Relaxed structures: Im-3m Na(110) on Pm-3m ScPt(110)

12 cells of Na(110) on 10 of ScPt(110), with [1-1-1] along [1-1-3]; the film is strained by +3.6% and −1.0% in the plane and −1.6% along its normal. The learned potential PET-MAD placed the film on the substrate, for up to three pairs of terminations. DFT then relaxed up to 6 Å on each side of the interface, with the rest of the substrate held and the rest of the film rigid, and the same atoms of each slab alone.

The interface (Na48Pt50Sc50), relaxed in r2SCAN+rVV10:
148
Lattice="-9.8462 4.6415 0 -3.2821 -13.9246 0 0 0 34.56" pbc="T T F"
Sc -9.843 -9.292 6.965
Sc -6.561 -9.292 6.965
Sc -3.279 -9.292 6.965
Sc -9.843 -4.651 6.965
Sc -6.561 -4.651 6.965
Sc -3.279 -4.651 6.965
Sc -9.843 -0.009 6.965
Sc -6.561 -0.009 6.965
Sc -3.279 -0.009 6.965
Sc -9.843 4.632 6.965
Pt -4.923 -11.616 7.222
Pt -11.487 -6.974 7.222
Pt -8.205 -6.974 7.222
Pt -4.923 -6.974 7.222
Pt -11.487 -2.333 7.222
Pt -8.205 -2.333 7.222
Pt -4.923 -2.333 7.222
Pt -1.641 -2.333 7.222
Pt -8.205 2.309 7.222
Pt -4.923 2.309 7.222
Sc -6.565 -11.614 9.311
Sc -3.282 -11.614 9.311
Pt -11.491 -9.294 9.266
Pt -8.209 -9.294 9.266
Pt -4.927 -9.294 9.266
Sc -9.847 -6.972 9.311
Sc -6.565 -6.972 9.311
Sc -3.282 -6.972 9.311
Pt -11.491 -4.652 9.266
Pt -8.209 -4.652 9.266
Pt -4.927 -4.652 9.266
Pt -1.645 -4.652 9.266
Sc -9.847 -2.331 9.311
Sc -6.565 -2.331 9.311
Sc -3.282 -2.331 9.311
Pt -8.209 -0.011 9.266
Pt -4.927 -0.011 9.266
Pt -1.645 -0.011 9.266
Sc -9.847 2.311 9.311
Sc -6.564 2.311 9.311
Pt -4.923 -11.604 11.6
Sc -9.846 -9.283 11.6
Sc -6.564 -9.283 11.6
Sc -3.282 -9.283 11.6
Pt -11.487 -6.962 11.6
Pt -8.205 -6.962 11.6
Pt -4.923 -6.962 11.6
Pt -1.641 -6.962 11.6
Sc -9.846 -4.642 11.6
Sc -6.564 -4.642 11.6
Sc -3.282 -4.641 11.6
Pt -8.205 -2.321 11.6
Pt -4.923 -2.321 11.6
Pt -1.641 -2.321 11.6
Sc -9.846 0 11.6
Sc -6.564 0 11.6
Sc -3.282 0 11.6
Sc 0 0 11.6
Pt -8.205 2.321 11.6
Pt -4.923 2.321 11.6
Sc -6.561 -11.596 13.857
Sc -3.247 -11.592 13.895
Pt -8.223 -9.279 13.905
Pt -4.902 -9.267 13.91
Sc -9.858 -6.957 13.914
Sc -6.557 -6.972 13.874
Sc -3.268 -6.933 13.886
Pt -8.216 -4.648 13.927
Pt -4.918 -4.63 13.929
Pt -1.639 -4.614 13.931
Sc -9.845 -2.31 13.903
Sc -6.579 -2.329 13.888
Sc -3.291 -2.296 13.874
Pt -4.954 0.006 13.906
Pt -1.611 0.017 13.901
Sc -9.832 2.329 13.914
Sc -6.599 2.327 13.897
Pt -11.489 -9.273 13.985
Pt -11.48 -4.62 13.951
Pt -8.208 0.002 13.96
Pt -4.897 -11.585 15.979
Pt -8.166 -6.994 16.015
Pt -4.897 -6.949 16.028
Pt -4.952 -2.311 16.031
Pt -1.675 -2.27 16.005
Pt -4.938 2.32 15.972
Pt -11.48 -6.945 16.114
Pt -1.653 -6.928 16.05
Pt -8.195 -2.329 16.056
Pt -8.21 2.323 16.121
Sc -3.294 -13.909 16.248
Sc -9.831 -9.282 16.241
Sc -6.558 -9.331 16.19
Sc -3.296 -9.24 16.209
Sc -6.564 -4.704 16.198
Sc -9.848 -4.628 16.231
Sc -3.287 -4.552 16.225
Sc -9.846 0.008 16.23
Sc -6.545 -0.016 16.225
Sc -3.281 0.061 16.167
Na -6.177 -7.388 18.717
Na -9.255 -6.81 18.717
Na -3.176 -6.533 18.711
Na -6.729 -2.87 18.743
Na -9.872 -2.324 18.689
Na -5.01 -12.191 18.842
Na -8.212 -11.106 18.83
Na -0.807 -2.552 18.756
Na -3.87 -1.666 18.789
Na -12.177 -5.613 19.08
Na -7.656 0.828 19.126
Na -11.516 -9.406 19.239
Na -5.39 -10.121 21.696
Na -9.44 -4.487 21.674
Na -10.266 -0.231 21.716
Na -4.5 0.843 21.744
Na -8.645 -8.721 21.754
Na -6.186 -5.891 21.823
Na -3.67 -3.472 21.753
Na -1.254 -0.609 21.777
Na -2.862 -7.645 21.946
Na -6.979 -1.705 21.957
Na -11.95 -7.217 22.061
Na -7.786 2.505 22.091
Na -4.943 -12.407 24.747
Na -8.225 -10.86 24.747
Na -2.482 -9.699 24.747
Na -11.507 -9.312 24.747
Na -5.764 -8.152 24.747
Na -9.046 -6.605 24.747
Na -3.302 -5.444 24.747
Na -6.584 -3.897 24.747
Na -0.841 -2.737 24.747
Na -9.866 -2.35 24.747
Na -4.123 -1.19 24.747
Na -7.405 0.357 24.747
Na -5.353 -10.275 27.655
Na -8.635 -8.728 27.655
Na -2.892 -7.568 27.655
Na -11.918 -7.181 27.655
Na -6.174 -6.021 27.655
Na -9.456 -4.473 27.655
Na -3.712 -3.313 27.655
Na -6.994 -1.766 27.655
Na -1.251 -0.606 27.655
Na -10.276 -0.219 27.655
Na -4.533 0.942 27.655
Na -7.815 2.489 27.655

The strained slab of Im-3m Na(110) alone (Na48), relaxed in r2SCAN+rVV10:
48
Lattice="-9.8462 4.6415 0 -3.2821 -13.9246 0 0 0 22.4" pbc="T T F"
Na -4.941 -12.402 6.909
Na -8.226 -10.854 6.88
Na -2.487 -9.699 6.864
Na -11.508 -9.301 6.87
Na -5.753 -8.143 6.871
Na -9.052 -6.6 6.879
Na -3.282 -5.468 6.876
Na -6.565 -3.9 6.863
Na -0.846 -2.727 6.873
Na -9.851 -2.377 6.904
Na -4.121 -1.17 6.882
Na -7.407 0.355 6.878
Na -5.367 -10.269 9.727
Na -8.652 -8.734 9.723
Na -2.896 -7.581 9.725
Na -11.93 -7.174 9.722
Na -6.176 -6.023 9.724
Na -9.459 -4.482 9.742
Na -3.701 -3.32 9.72
Na -6.989 -1.771 9.721
Na -1.261 -0.604 9.735
Na -10.275 -0.227 9.726
Na -4.546 0.947 9.731
Na -7.837 2.484 9.718
Na -4.947 -12.405 12.629
Na -8.229 -10.857 12.629
Na -2.485 -9.697 12.629
Na -11.511 -9.31 12.629
Na -5.767 -8.15 12.629
Na -9.049 -6.603 12.629
Na -3.306 -5.442 12.629
Na -6.588 -3.895 12.629
Na -0.844 -2.735 12.629
Na -9.87 -2.348 12.629
Na -4.126 -1.188 12.629
Na -7.408 0.36 12.629
Na -5.357 -10.273 15.536
Na -8.639 -8.726 15.536
Na -2.895 -7.566 15.536
Na -11.921 -7.179 15.536
Na -6.177 -6.019 15.536
Na -9.459 -4.471 15.536
Na -3.716 -3.311 15.536
Na -6.998 -1.764 15.536
Na -1.254 -0.603 15.536
Na -10.28 -0.217 15.536
Na -4.536 0.944 15.536
Na -7.818 2.491 15.536
